Relaxed structures: amorphous SiO2/HfO2 with an oxide layer of 75% Ba and 25% Pa

Each slab has the added oxide between SiO2 below and HfO2 above. Learned potentials melted, quenched and relaxed it. DFT then relaxed only its middle, for up to 12 steps.

A slab (Ba6Hf24O107Pa2Si24), relaxed in r2SCAN:
163
Lattice="10.5 0 0 0 10.5 0 0 0 30" pbc="T T F"
O 5.676 0.878 5.268
O 5.989 3.707 5.4
O 4.788 8.552 5.484
O 7.83 5.786 5.676
O 5.156 6.067 6.03
O -0.001 6.681 6.123
Si 5.198 10.013 6.087
Si 5.959 2.256 6.15
Si 6.423 5.077 6.176
O 2.629 6.923 6.162
Si 4.192 7.309 6.39
O 2.158 2.069 6.544
O 1.403 4.589 6.54
Si 8.938 6.659 6.53
O 8.448 8.192 6.523
O 8.978 0.225 6.758
O 7.445 2.252 6.773
O 3.774 10.405 6.756
Si 1.363 6.176 6.863
O 10.113 2.678 7.066
O 6.44 9.789 7.108
Si 1.163 3.161 7.226
Si 3.377 1.341 7.34
O 4.737 2.256 7.25
Si 8.029 9.513 7.316
Si 8.837 1.728 7.371
O 6.666 4.734 7.77
O 8.926 6.031 8.041
O 4.245 7.67 7.987
O 1.363 6.406 8.491
O 6.693 7.176 8.611
Si 7.486 5.762 8.724
O 2.813 1.052 8.837
O 1.645 3.34 8.782
O 8.263 9.516 8.926
O 8.643 1.626 8.978
Si 5.213 7.354 9.228
Si 2.618 2.491 9.726
O 4.872 5.836 9.749
Si 8.74 0.241 9.864
O 3.923 3.401 10.039
Si 1.352 6.365 10.11
O 7.613 5.312 10.226
O 5.103 8.363 10.444
O 10.258 10.342 10.394
O 1.219 7.975 10.454
O 0.06 5.582 10.749
Si 4.122 4.846 10.844
O 2.68 5.741 10.819
O 7.032 2.852 10.99
O 1.892 2.102 11.126
Si 0.002 8.843 11.148
O 7.818 0.401 11.216
O 9.135 8.111 11.279
Ba 3.272 9.901 11.349
Si 7.133 4.395 11.444
O 5.252 0.906 11.837
Si 6.706 1.51 11.895
O 5.568 4.791 11.917
Si 10.082 5.203 12.268
Ba 6.992 8.352 12.283
O 3.317 3.997 12.416
O 8.456 4.729 12.43
Si 1.943 3.13 12.488
O 0.749 9.311 12.53
O 0.45 3.804 12.603
Ba 9.709 1.134 13.227
O 10.457 6.329 13.337
O 7.2 1.854 13.366
O 1.95 2.042 13.698
O 3.395 8.671 13.928
Ba 4.922 3.002 14.387
Pa 0.901 8.198 14.434
O 9.234 8.74 14.414
O 6.774 9.354 14.912
O 1.003 10.398 14.912
Si 1.951 1.185 15.128
O 3.502 0.901 15.444
Si 8.287 9.478 15.539
Pa 4.506 9.196 15.565
O 8.798 0.536 15.656
O 3.391 4.951 15.902
O 5.06 7.046 15.901
O 0.567 7.124 15.974
O 1.051 2.115 16.152
Ba 8.723 6.01 16.221
Si 4.605 5.66 16.532
O 5.824 4.58 16.648
O 2.635 8.941 16.653
O 8.66 8.739 16.962
Hf 9.707 1.681 17.084
O 8.829 3.444 17.063
O 5.481 9.468 17.316
Ba 2.087 4.033 17.902
O 4.309 5.806 18.239
O 0.392 0.192 18.404
O 8.373 0.723 18.426
Hf 2.106 9.474 18.46
O 10.428 5.438 18.566
O 3.699 0.282 18.743
O 0.066 2.693 18.673
Hf 5.848 4.308 18.7
O 7.523 5.658 18.701
Hf 9.231 9.277 18.869
O 0.642 8.179 18.997
O 4.415 3.012 19.106
Hf 9.057 4.007 19.141
O 7.178 3 19.301
O 3.472 8.247 19.346
O 7.259 8.783 19.259
Hf 5.284 9.354 19.254
Hf 7.668 1.308 20.234
Hf 3.979 6.528 20.215
Hf 0.259 6.56 20.159
Hf 0.442 1.438 20.256
Hf 3.665 1.563 20.256
O 2.036 2.643 20.339
Hf 7.375 6.933 20.284
O 9.167 7.823 20.387
O 5.69 0.417 20.566
O 5.617 5.256 20.595
O 2.144 5.752 20.56
O 5.532 7.801 20.62
O 2.039 0.053 20.683
O 9.198 2.575 20.687
O 9.236 10.486 20.7
O 9.111 5.326 20.769
O 0.384 1.258 22.358
O 3.891 1.253 22.356
O 7.391 1.256 22.357
O 0.383 6.507 22.356
O 3.893 6.503 22.355
O 7.39 6.506 22.355
O 3.896 3.977 22.548
O 3.897 9.227 22.549
O 0.396 3.981 22.553
O 7.396 3.979 22.553
O 0.395 9.232 22.553
O 7.397 9.23 22.553
Hf 2.146 5.093 22.84
Hf 5.646 5.095 22.84
Hf 9.144 5.097 22.843
Hf 2.146 10.344 22.84
Hf 5.647 10.344 22.841
Hf 9.145 10.347 22.845
Hf 0.395 2.511 23.942
Hf 3.896 2.508 23.94
Hf 7.396 2.509 23.943
Hf 0.395 7.76 23.941
Hf 3.896 7.757 23.938
Hf 7.396 7.757 23.942
O 2.143 1.214 24.31
O 5.646 1.214 24.312
O 9.141 1.218 24.317
O 2.143 6.464 24.308
O 5.645 6.463 24.311
O 9.141 6.467 24.315
O 2.148 3.655 24.366
O 5.644 3.656 24.367
O 9.147 3.659 24.368
O 2.148 8.905 24.366
O 5.645 8.905 24.367
O 9.147 8.908 24.369

A slab (Ba6Hf24O107Pa2Si24), relaxed in r2SCAN:
163
Lattice="10.5 0 0 0 10.5 0 0 0 30" pbc="T T F"
O 8.543 4.627 5.444
O 1.223 1.496 5.475
O 0.797 4.043 5.468
O 10.306 6.548 5.466
O 5.775 4.204 5.705
O 3.434 2.932 5.759
O 0.224 9.252 5.804
Si 10.056 5 5.948
Si 1.808 2.898 6.084
Si 1.114 0.074 6.256
Si 7.151 4.893 6.268
O 6.842 6.506 6.3
O 2.092 7.518 6.296
Si 0.482 7.724 6.348
O 2.669 10.062 6.31
O 4.549 8.046 6.606
Si 4.738 3.371 6.662
Si 3.081 8.616 6.944
Si 5.918 7.465 7.237
O 5.706 2.26 7.432
O 0.391 0.531 7.625
O 10.038 4.964 7.58
O 1.788 3.089 7.722
O 7.397 4.171 7.715
O 6.677 8.809 7.719
O 8.363 1.619 7.81
O 4.088 4.281 7.858
O 0.072 7.45 7.924
Si 7.131 2.637 8.199
Si 9.507 0.617 8.432
O 5.611 6.534 8.529
O 2.691 8.867 8.509
O 8.942 9.605 8.537
Si 2.647 4.184 8.594
O 1.87 5.605 8.584
Si 0.286 5.98 8.604
Si 7.537 9.067 9.065
O 4.445 0.075 9.724
O 6.482 2.152 9.657
O 9.846 1.417 9.808
Si 3.638 9.132 9.89
Si 6.023 6.929 10.039
O 7.498 7.703 9.959
O 10.468 5.574 10.129
O 6.954 10.173 10.096
O 2.326 3.83 10.154
Si 5.81 0.813 10.309
O 4.831 8.028 10.34
O 8.336 3.688 10.478
Si 9.371 2.485 10.941
Si 1.066 4.601 10.953
O 6.374 5.667 11.002
O 2.582 9.158 11.095
O 0.199 3.296 11.471
Si 7.505 4.548 11.634
O 5.502 1.171 11.873
O 8.725 1.592 12.082
O 1.649 5.485 12.104
O 6.605 3.509 12.472
O 4.119 3.453 12.677
O 8.496 5.239 12.663
Si 2.613 8.754 12.719
Si 5.382 2.519 12.86
Ba 8.996 7.905 12.921
Ba 2.188 1.971 13.028
O 3.493 7.421 12.973
O 1.115 8.294 13.232
O 3.068 10.047 13.54
Si 8.865 1.304 13.717
Ba 5.088 5.58 13.934
Hf 1.662 6.311 13.932
O 8.302 10.333 13.964
O 10.43 1.546 14.078
Ba 5.647 9.684 14.279
O 5.342 1.901 14.381
O 8.211 2.625 14.435
O 1.336 4.331 14.515
O 10.273 6.342 14.479
O 6.983 7.371 14.53
Pa 9.679 4.176 14.731
O 2.986 6.664 15.453
O 2.953 1.66 15.614
Ba 0.932 10.216 15.604
Si 4.533 1.754 15.91
O 8.509 5.17 16.174
O 5.247 0.427 16.53
O 5.793 5.547 16.504
O 10.144 3.257 16.632
Pa 7.241 7.022 16.561
O 5.081 8.188 16.575
Si 3.579 7.528 16.717
O 4.796 3.075 16.815
O 8.841 8.513 16.815
O 2.552 8.773 17.026
Ba 2.175 4.01 17.143
O 3.528 6.395 17.878
O 7.306 3.048 18.13
Hf 9.064 4.15 18.063
Hf 5.696 4.235 18.211
O 7.412 0.334 18.293
O 0.098 5.452 18.298
O 7.466 5.63 18.428
Hf 5.484 9.941 18.429
O 0.326 10.386 18.411
Hf 8.894 9.474 18.583
O 3.752 0.662 18.687
O 6.934 8.312 18.719
Hf 2.402 9.504 18.968
O 3.876 4.193 19.171
O 4.184 8.567 19.324
O 1.797 2.581 19.473
O 9.321 2.701 19.562
O 1.769 7.794 19.703
Hf 7.37 1.694 19.816
O 9.275 7.916 19.777
Hf 3.608 6.437 19.858
Hf 0.306 1.385 19.953
Hf 3.726 2.2 20.003
O 5.685 2.83 19.967
Hf 0.276 6.46 19.965
Hf 7.455 6.815 20.04
O 5.793 0.243 20.319
O 5.578 5.903 20.287
O 8.989 0.236 20.408
O 1.943 0.186 20.539
O 1.98 5.424 20.516
O 8.975 5.468 20.499
O 0.269 1.47 22.084
O 3.776 1.466 22.079
O 7.281 1.467 22.079
O 0.279 6.722 22.093
O 3.785 6.721 22.084
O 7.28 6.719 22.088
O 0.276 4.196 22.282
O 3.779 4.193 22.27
O 7.279 4.192 22.279
O 0.274 9.441 22.285
O 3.775 9.441 22.278
O 7.279 9.439 22.28
Hf 2.025 0.058 22.567
Hf 5.528 0.055 22.561
Hf 9.025 0.059 22.568
Hf 2.03 5.312 22.569
Hf 5.529 5.31 22.567
Hf 9.027 5.311 22.574
Hf 0.275 2.723 23.669
Hf 3.777 2.723 23.661
Hf 7.276 2.719 23.665
Hf 0.276 7.975 23.678
Hf 3.778 7.972 23.671
Hf 7.277 7.971 23.675
O 2.025 1.431 24.035
O 5.528 1.427 24.031
O 9.023 1.428 24.042
O 2.035 6.68 24.043
O 5.528 6.677 24.044
O 2.03 3.872 24.09
O 5.524 3.869 24.091
O 9.025 3.87 24.099
O 9.026 6.679 24.05
O 2.026 9.123 24.099
O 5.527 9.121 24.095
O 9.025 9.122 24.103

A slab (Ba6Hf24O107Pa2Si24), relaxed in r2SCAN:
163
Lattice="10.5 0 0 0 10.5 0 0 0 30" pbc="T T F"
O 5.078 5.465 5.549
O 4.267 8.167 5.496
O 4.216 2.88 5.624
O 3.462 0.288 5.739
O 9.48 2.924 5.936
O 1.594 2.156 6.018
O 6.843 3.628 5.988
O 1.657 8.867 6.135
Si 5.261 3.991 6.249
Si 5.203 6.975 6.175
Si 3.259 9.254 6.246
Si 3.172 1.799 6.295
O 6.788 7.422 6.277
O 10.28 0.239 6.371
O 8.656 5.58 6.458
O 9.494 8.159 6.507
Si 0.085 1.847 6.567
Si 8.335 3.964 6.563
Si 8.275 7.118 6.939
Si 0.212 9.227 6.858
O 4.516 6.729 7.615
O 3.715 9.208 7.816
O 3.427 1.845 7.906
O 4.916 3.97 7.861
O 8.313 3.641 8.143
O 0.013 2.103 8.169
O 0.502 9.185 8.477
O 8.092 7.309 8.559
Si 3.869 7.798 8.614
Si 4.4 2.756 8.835
Si 9.313 2.744 9.037
O 2.362 7.375 9.042
O 5.733 1.923 9.23
Si 1.031 8.109 9.521
O 10.464 6.9 9.688
O 8.27 1.707 9.815
Si 8.861 7.012 10.018
O 4.639 8.259 9.973
O 3.553 3.077 10.132
O 10.107 3.547 10.149
Si 6.818 2.09 10.384
O 8.361 5.68 10.78
O 5.14 5.945 10.788
O 1.43 8.984 10.828
O 6.557 3.616 10.884
Ba 3.426 0.626 11.294
O 8.905 8.138 11.264
Ba 1.481 4.329 11.399
Si 4.678 7.386 11.356
O 6.337 1.111 11.591
Si 5.624 4.673 11.672
O 3.15 7.356 11.961
Si 8.266 5.139 12.346
Si 1.872 8.346 12.295
O 4.285 4.25 12.421
O 5.718 8.022 12.398
O 0.621 7.335 12.637
O 6.683 5.207 12.775
Si 9.527 7.753 12.751
O 2.649 2.323 12.966
O 9.107 3.947 12.965
Si 6.28 1.081 13.23
O 8.827 6.398 13.263
O 2.059 9.543 13.287
O 5.31 10.288 13.514
Si 3.878 3.149 13.571
O 5.269 2.277 13.758
Si 5.536 8.726 13.904
O 7.655 1.085 13.979
O 9.372 8.784 13.987
Ba 10.39 1.168 14.417
O 4.368 7.981 14.646
O 0.776 4.043 14.782
O 3.619 4.111 14.831
O 6.909 8.576 14.795
Pa 9.298 4.652 15.348
O 7.395 4.242 15.393
Si 8.449 8.491 15.405
Ba 5.672 6 15.652
Ba 2.138 8.236 15.934
O 1.826 1.621 16.007
O 8.608 6.975 15.987
Ba 6.761 1.841 16.291
O 9.339 2.759 16.426
O 8.96 9.657 16.39
Pa 2.123 4.224 16.46
O 0.287 5.694 16.714
O 3.792 10.226 16.686
O 3.332 6.002 16.769
Si 3.079 1.168 16.865
O 4.026 2.521 16.88
O 0.838 3.654 18.119
O 0.245 8.168 18.203
O 5.594 4.493 18.342
O 8.541 4.591 18.325
Hf 9.528 6.456 18.323
O 5.408 7.952 18.338
O 0.156 0.889 18.39
O 8.124 1.024 18.391
O 2.835 1.062 18.514
O 2.926 8.046 18.497
O 8.187 7.998 18.47
O 5.41 1.014 18.564
Hf 9.561 2.634 18.555
Hf 9.414 9.755 18.598
O 3.079 4.446 18.652
Hf 4.182 6.268 18.799
Hf 4.288 9.684 18.78
Hf 4.389 2.819 18.962
O 0.485 6.099 19.726
Hf 7.041 4.551 19.891
Hf 1.522 7.978 19.926
Hf 1.454 0.929 20.025
Hf 6.881 0.987 20.004
Hf 1.554 4.337 20.003
Hf 6.843 7.938 19.959
O 5.725 6.213 20.182
O 0.399 9.676 20.204
O 5.74 9.684 20.208
O 0.38 2.683 20.295
O 5.829 2.822 20.315
O 8.289 2.776 20.302
O 2.95 6.285 20.422
O 8.283 6.254 20.353
O 2.977 9.768 20.39
O 8.256 9.789 20.361
O 2.985 2.703 20.464
O 1.855 0.994 22.076
O 7.105 0.991 22.076
O 1.855 4.492 22.077
O 7.103 4.493 22.077
O 1.855 7.993 22.075
O 7.105 7.989 22.075
O 4.383 0.993 22.276
O 9.635 0.99 22.275
O 4.383 4.496 22.276
O 9.633 4.487 22.276
O 4.384 7.993 22.274
O 9.634 7.99 22.273
Hf 3.272 2.744 22.56
Hf 8.522 2.739 22.561
Hf 3.272 6.245 22.561
Hf 8.523 6.239 22.56
Hf 3.272 9.742 22.56
Hf 8.523 9.741 22.56
Hf 0.611 0.988 23.663
Hf 5.858 0.991 23.663
Hf 0.609 4.487 23.663
Hf 5.857 4.493 23.664
Hf 0.608 7.989 23.662
Hf 5.86 7.991 23.662
O 1.906 2.74 24.033
O 7.153 2.74 24.032
O 1.907 6.243 24.034
O 7.157 6.244 24.035
O 1.906 9.74 24.033
O 7.155 9.744 24.032
O 4.712 2.745 24.088
O 9.965 2.738 24.088
O 4.715 6.245 24.087
O 9.966 6.239 24.085
O 4.714 9.741 24.087
O 9.965 9.739 24.087

A slab (Ba6Hf24O107Pa2Si24), relaxed in r2SCAN:
163
Lattice="10.5 0 0 0 10.5 0 0 0 30" pbc="T T F"
O 6.141 0.869 5.328
O 4.824 8.987 5.449
O 5.346 5.989 5.506
O 8.602 1.873 5.614
O 6.362 3.542 5.554
O 3.577 0.885 5.948
Si 7.016 2.098 5.955
Si 4.957 0.007 6.056
O 0.947 1.643 6.088
O 10.083 3.88 6.077
O 9.335 6.486 6.138
Si 5.143 7.518 6.116
O 1.465 5.712 6.182
Si 9.977 2.309 6.423
Si 5.979 4.816 6.484
Si 10.425 5.354 6.634
O 6.708 7.78 6.596
O 1.809 9.721 6.74
Si 2.174 0.802 6.769
Si 7.979 6.825 7.014
O 3.753 7.246 6.979
O 7.331 5.355 7.203
Si 2.366 6.455 7.333
O 6.782 2.084 7.567
O 5.356 10.391 7.653
O 5.014 4.557 7.764
O 1.222 7.476 7.878
O 9.706 1.882 7.97
Si 1.21 9.049 8.088
O 10.347 5.186 8.249
O 8.545 7.534 8.334
Si 6.513 0.741 8.424
O 2.41 1.189 8.365
O 10.334 9.829 8.363
O 7.905 10.429 8.443
O 2.702 5.34 8.46
Si 9.359 0.531 8.804
Si 4.13 4.897 9.081
Si 9.245 6.097 9.168
O 2.218 9.366 9.395
O 7.879 5.357 9.569
Si 2.413 0.448 9.774
O 5.161 5.859 9.92
O 6.258 1.088 9.969
O 3.805 3.597 10.024
O 9.074 1.006 10.337
O 1.091 0.863 10.595
O 0.17 3.458 10.578
Si 6.634 5.377 10.637
O 10.031 6.178 10.583
O 3.664 0.97 10.65
Ba 6.118 8.863 10.896
O 6.533 3.787 10.957
Si 3.677 2.533 11.248
Si 10.122 4.739 11.449
Si 0.729 2.218 11.482
Pa 7.566 2.078 11.674
O 6.883 6.467 11.767
O 2.237 2.679 11.988
O 8.79 4.23 12.167
O 4.78 2.67 12.412
O 7.109 0.38 12.474
O 0.828 5.06 12.463
O 10.353 1.782 12.728
O 2.478 7.184 12.736
Ba 0.444 9.539 12.726
O 4.853 8.636 12.907
Si 1.3 6.247 13.431
Si 3.544 8.115 13.643
Si 4.958 3.067 14.042
O 0.093 7.148 13.96
O 6.585 2.879 14.163
Ba 7.687 5.576 14.151
O 2.69 9.305 14.269
O 4.605 4.645 14.373
O 2.05 5.397 14.621
Ba 5.62 0.027 14.819
O 4.016 2.082 14.853
O 4.014 7.12 14.901
Ba 1.247 2.512 15.006
O 0.295 10.277 15.011
O 8.22 0.567 15.22
Si 3.573 5.586 15.24
O 9.238 3.74 15.317
Si 9.564 0.119 15.966
Ba 1.277 8.134 16.277
Pa 7.981 2.725 16.423
O 10.015 1.465 16.841
O 6.899 4.681 16.764
O 3.324 5.385 16.781
O 6.508 1.365 17.038
O 9.518 9.515 17.175
O 8.835 3.773 18.415
O 1.557 9.447 18.541
O 4.772 9.546 18.544
O 1.354 4.196 18.613
Hf 6.55 5.346 18.616
O 1.261 6.712 18.595
O 5.006 6.741 18.571
Hf 10.294 0.261 18.736
O 1.522 1.443 18.684
O 4.817 4.236 18.668
O 8.436 6.481 18.683
Hf 6.38 0.413 18.845
O 4.668 1.54 18.83
Hf 3.124 5.362 18.834
O 8.363 1.097 18.865
Hf 10.166 5.269 19.074
Hf 3.133 0.164 19.181
O 6.885 9.138 19.812
O 9.988 9.121 19.985
O 6.793 3.932 20.12
Hf 1.382 8.047 20.119
Hf 4.954 8.039 20.066
Hf 8.462 2.69 20.169
Hf 1.414 2.822 20.198
Hf 4.887 2.946 20.224
Hf 8.38 7.845 20.194
O 3.102 3.983 20.427
O 3.147 6.693 20.482
O 3.155 9.178 20.517
O 10.225 1.401 20.581
O 6.557 1.451 20.626
O 10.139 3.955 20.573
O 6.609 6.709 20.642
O 3.074 1.454 20.74
O 10.183 6.648 20.66
O 1.39 2.584 22.305
O 4.884 2.587 22.303
O 8.392 2.584 22.302
O 1.389 7.834 22.3
O 4.884 7.836 22.3
O 8.392 7.834 22.297
O 1.393 0.058 22.494
O 4.892 0.061 22.494
O 8.393 0.059 22.495
O 1.395 5.306 22.496
O 4.892 5.31 22.495
O 8.394 5.308 22.489
Hf 3.142 1.178 22.787
Hf 6.643 1.176 22.786
Hf 10.144 1.176 22.787
Hf 3.142 6.427 22.786
Hf 6.644 6.426 22.781
Hf 10.145 6.425 22.782
Hf 1.393 3.841 23.889
Hf 4.892 3.844 23.886
Hf 8.394 3.842 23.882
Hf 1.392 9.089 23.884
Hf 4.892 9.093 23.884
Hf 8.393 9.088 23.883
O 6.643 7.8 24.249
O 10.143 2.549 24.258
O 3.141 2.551 24.259
O 6.642 2.551 24.254
O 3.145 4.993 24.316
O 6.646 4.992 24.309
O 10.142 4.991 24.311
O 3.14 7.8 24.255
O 10.142 7.797 24.252
O 3.144 10.242 24.314
O 6.643 10.24 24.312
O 10.143 10.239 24.314

A slab (Ba6Hf24O107Pa2Si24), relaxed in r2SCAN:
163
Lattice="10.5 0 0 0 10.5 0 0 0 30" pbc="T T F"
O 1.266 4.502 5.398
O 0.423 7.21 5.507
O 9.204 5.132 5.575
O 2.024 1.841 5.724
O 6.231 4.824 5.763
O 7.524 7.031 5.832
O 1.295 9.807 5.791
O 9.134 9.117 5.946
O 6.347 9.361 5.913
Si 0.225 5.643 5.963
O 3.734 3.728 6.107
Si 2.143 3.384 6.227
Si 7.704 5.474 6.17
Si 0.193 8.676 6.231
O 3.873 10.435 6.315
Si 7.675 8.526 6.393
Si 2.305 0.413 6.457
Si 4.957 4.532 6.792
Si 5.14 9.681 6.988
O 4.251 5.845 7.43
O 0.579 5.734 7.557
O 7.866 5.01 7.718
O 4.654 8.32 7.728
O 1.551 3.405 7.769
O 0.396 8.59 7.823
O 2.048 0.667 8.041
O 5.615 3.677 8.008
O 7.579 8.41 8.019
O 5.914 10.472 8.19
O 7.849 2.363 8.457
Si 7.139 3.821 8.537
Si 4.088 7.032 8.517
Si 1.022 4.642 8.681
O 2.556 7.418 8.868
Si 7.001 9.549 9.013
Si 1.189 8.236 9.171
O 8.277 10.481 9.469
Si 2.226 0.565 9.632
O 10.218 4.75 9.689
O 2.208 4.844 9.774
O 4.767 6.435 9.833
Si 8.016 1.537 9.879
O 1.746 9.528 10.013
O 3.701 1.107 10.079
O 7.101 4.323 10.061
O 0.041 7.446 10.056
O 1.084 1.49 10.242
O 6.353 8.859 10.337
O 6.493 1.491 10.477
Si 10.115 6.02 10.732
O 9.204 2.163 10.821
Si 4.996 1.277 11.101
Si 1.966 4.796 11.395
O 8.667 5.935 11.444
Si 4.617 6.348 11.435
Si 0.256 2.08 11.491
Si 7.334 4.962 11.501
O 1.249 3.412 11.847
O 0.82 5.891 11.84
Si 5.695 8.968 11.866
O 4.932 10.392 11.908
O 3.387 5.383 11.964
O 6.066 5.87 11.96
O 4.435 7.855 11.983
O 4.861 2.55 12.094
O 7.354 3.818 12.623
O 0.189 1.252 12.833
O 6.694 8.777 13.07
Ba 10.21 9.281 13.25
Si 6.018 2.943 13.264
O 6.781 1.616 13.732
O 5.294 3.868 14.309
O 8.525 10.002 14.748
Ba 2.633 7.059 14.759
O 4.612 0.179 14.901
Ba 9.12 2.237 14.944
Ba 2.966 2.127 14.99
Ba 6.761 5.857 15.024
Pa 6.478 10.257 15.068
O 1.125 9.04 15.315
O 9.229 4.942 15.354
O 2.18 4.672 15.811
O 4.472 6.264 16.137
O 6.332 8.316 16.19
O 1.716 0.615 16.636
Hf 0.23 4.919 16.579
O 7.531 1.107 16.683
O 3.41 8.738 16.664
Si 1.947 9.493 16.696
O 0.614 6.87 16.835
O 0.228 2.858 16.851
Ba 8.983 8.524 16.946
O 4.537 2.894 17.03
Hf 3.694 4.724 17.227
Hf 5.001 7.655 17.701
O 1.385 9.03 18.2
O 2.527 3.292 18.425
O 5.368 5.576 18.352
O 9.554 0.163 18.519
O 10.081 5.236 18.469
O 5.818 0.367 18.631
Pa 0.833 1.761 18.578
O 2.562 5.83 18.599
Hf 7.716 1.322 18.652
Hf 4.458 1.93 18.814
O 2.78 0.762 18.904
Hf 0.812 7.01 18.947
O 6.58 8.188 18.862
O 9.14 2.679 19.172
O 6.444 2.851 19.175
O 9.46 7.844 19.248
O 4.114 8.522 19.42
Hf 5.897 4.613 20.109
Hf 5.894 9.525 20.139
Hf 2.591 9.649 20.147
Hf 9.623 4.333 20.188
Hf 2.556 4.443 20.209
Hf 9.79 9.503 20.231
O 0.872 3.139 20.302
O 4.252 3.229 20.301
O 7.796 0.027 20.485
O 1.074 8.328 20.537
O 0.801 0.387 20.589
O 7.796 5.235 20.6
O 0.798 5.663 20.66
O 4.329 0.264 20.767
O 4.253 5.658 20.763
O 2.56 4.391 22.32
O 6.064 4.383 22.323
O 9.56 4.386 22.321
O 2.555 9.637 22.32
O 6.061 9.634 22.326
O 9.552 9.637 22.324
O 2.56 1.661 22.522
O 6.061 1.658 22.529
O 9.558 1.662 22.524
O 2.558 6.914 22.506
O 6.057 6.908 22.514
O 9.555 6.911 22.51
Hf 0.807 0.547 22.81
Hf 4.308 0.547 22.816
Hf 7.809 0.544 22.817
Hf 0.807 5.796 22.798
Hf 4.306 5.794 22.804
Hf 7.807 5.792 22.804
Hf 2.56 3.133 23.906
Hf 6.062 3.129 23.911
Hf 9.562 3.132 23.908
Hf 2.557 8.377 23.899
Hf 6.058 8.375 23.904
Hf 9.556 8.376 23.902
O 0.811 1.981 24.337
O 4.31 1.981 24.343
O 7.812 1.979 24.345
O 0.809 4.422 24.271
O 4.308 4.421 24.276
O 7.812 4.42 24.279
O 0.808 7.226 24.326
O 4.305 7.226 24.33
O 7.807 7.223 24.331
O 0.803 9.666 24.275
O 4.303 9.665 24.278
O 7.806 9.664 24.284

A slab (Ba6Hf24O107Pa2Si24), relaxed in r2SCAN:
163
Lattice="10.5 0 0 0 10.5 0 0 0 30" pbc="T T F"
O 4.432 2.27 5.308
O 1.666 3.479 5.425
O 6.175 0.134 5.593
O 7.003 2.709 5.726
O 9.395 3.806 5.652
Si 5.783 1.675 6.035
Si 3.135 2.977 6.041
O 8.606 9.774 5.977
O 6.801 7.912 6.25
O 7.207 5.324 6.268
O 0.163 8.031 6.3
Si 0.353 3.848 6.376
Si 7.929 3.869 6.378
Si 7.053 9.508 6.419
O 0.58 0.2 6.533
O 3.737 4.37 6.606
Si 10.016 9.482 6.716
O 2.503 6.864 6.753
O 2.725 1.775 7.046
O 0.433 5.36 6.993
Si 6.63 6.561 7.155
Si 0.928 6.899 7.206
Si 3.577 5.791 7.352
O 5.041 6.431 7.443
Si 1.262 1.297 7.536
O 0.365 2.667 7.523
O 5.627 1.62 7.669
O 8.175 3.65 7.965
O 6.676 9.743 7.992
O 9.646 9.429 8.284
O 7.392 6.573 8.599
Si 6.426 0.661 8.727
O 2.892 5.455 8.783
O 0.65 7.372 8.761
O 1.536 0.612 8.965
O 7.923 1.244 8.99
Si 8.069 2.816 9.303
Si 10.22 8.504 9.484
O 4.189 3.264 9.695
O 5.573 0.907 10.097
O 9.441 2.899 10.121
O 6.765 3.249 10.142
Si 3.548 4.704 10.074
Si 7.724 6.854 10.162
O 8.998 7.836 10.282
Si 1.369 0.306 10.54
Si 5.361 2.51 10.557
O 0.488 9.428 10.584
O 4.693 5.65 10.693
O 6.456 7.573 10.842
O 8.142 5.52 11.027
O 2.473 4.391 11.248
O 2.781 0.025 11.27
O 3.895 8.107 11.25
O 0.657 1.506 11.424
Si 5.078 7.009 11.519
Si 9.618 2.163 11.556
O 0.179 5.486 11.745
O 5.155 2.62 12.119
O 8.774 0.982 12.18
Si 9.181 5.062 12.18
Si 3.426 9.343 12.204
Si 1.537 4.952 12.423
O 9.279 3.47 12.531
O 5.299 6.635 13.044
O 2.277 6.24 13.082
O 2.098 8.871 13.107
O 4.574 9.734 13.216
Ba 6.475 0.823 13.336
O 8.86 5.824 13.583
O 1.422 3.898 13.652
Ba 4.486 4.341 13.867
Ba 0.022 0.1 13.961
Si 1.91 7.523 14.006
O 0.275 7.619 14.333
Si 9.642 6.525 14.836
Ba 5.402 7.992 15.139
O 7.929 10.027 15.166
O 2.781 7.491 15.326
O 4.955 1.901 15.403
O 1.821 1.64 15.713
Hf 1.084 3.715 15.662
O 10.44 5.41 15.713
O 8.507 7.225 15.728
O 9.882 2.662 16.026
O 3.052 3.966 16.11
O 5.386 5.394 16.13
O 10.43 10.218 16.52
Pa 3.621 1.678 16.779
Pa 8.46 9.259 16.927
Ba 7.879 4.827 17.11
O 3.937 9.952 17.057
Ba 1.653 8.399 17.415
Hf 10.452 1.554 17.545
O 6.452 8.721 17.537
Hf 4.095 5.064 17.553
O 1.389 3.167 17.899
O 4.746 3.178 18.185
O 9.569 7.973 18.201
O 8.835 0.551 18.293
O 2.451 6.133 18.343
O 5.278 6.365 18.598
Hf 4.975 9.453 18.629
O 1.738 0.871 18.729
O 5.505 0.783 18.88
O 9.332 2.888 18.946
O 8.88 5.671 19.376
O 3.222 9.165 19.679
Hf 1.865 2.835 19.85
Hf 5.427 2.377 20.039
O 6.593 4.096 20.13
O 3.337 4.234 20.07
Hf 9.129 7.647 20.1
O 7.891 9.291 20.102
Hf 8.866 0.415 20.306
Hf 2.109 5.892 20.298
O 0.029 9.496 20.309
Hf 9.101 4.092 20.413
Hf 5.668 5.869 20.421
O 0.643 4.292 20.496
Hf 1.813 10.294 20.475
O 3.559 1.696 20.762
O 0.431 1.568 20.872
O 7.318 1.692 20.855
O 3.83 6.75 20.934
O 7.247 6.925 20.907
O 0.415 6.962 20.864
O 2.039 0.302 22.509
O 5.541 0.306 22.509
O 9.047 0.302 22.509
O 2.038 5.552 22.51
O 5.537 5.554 22.508
O 9.047 5.553 22.509
O 2.039 2.83 22.705
O 5.535 2.833 22.702
O 9.036 2.83 22.707
O 2.035 8.08 22.708
O 5.535 8.082 22.705
O 9.033 8.079 22.707
Hf 0.287 1.717 22.992
Hf 3.787 1.718 22.992
Hf 7.285 1.72 22.993
Hf 0.285 6.967 22.995
Hf 3.784 6.969 22.994
Hf 7.284 6.969 22.995
Hf 2.038 4.303 24.094
Hf 5.536 4.304 24.092
Hf 9.039 4.304 24.093
Hf 2.036 9.554 24.094
Hf 5.536 9.555 24.094
Hf 9.036 9.553 24.094
O 0.288 0.347 24.467
O 3.786 0.349 24.465
O 7.288 0.349 24.463
O 0.288 3.157 24.516
O 3.788 3.158 24.518
O 7.284 3.159 24.518
O 0.289 5.598 24.469
O 3.786 5.6 24.467
O 7.287 5.598 24.464
O 0.284 8.407 24.519
O 3.787 8.409 24.52
O 7.282 8.408 24.522
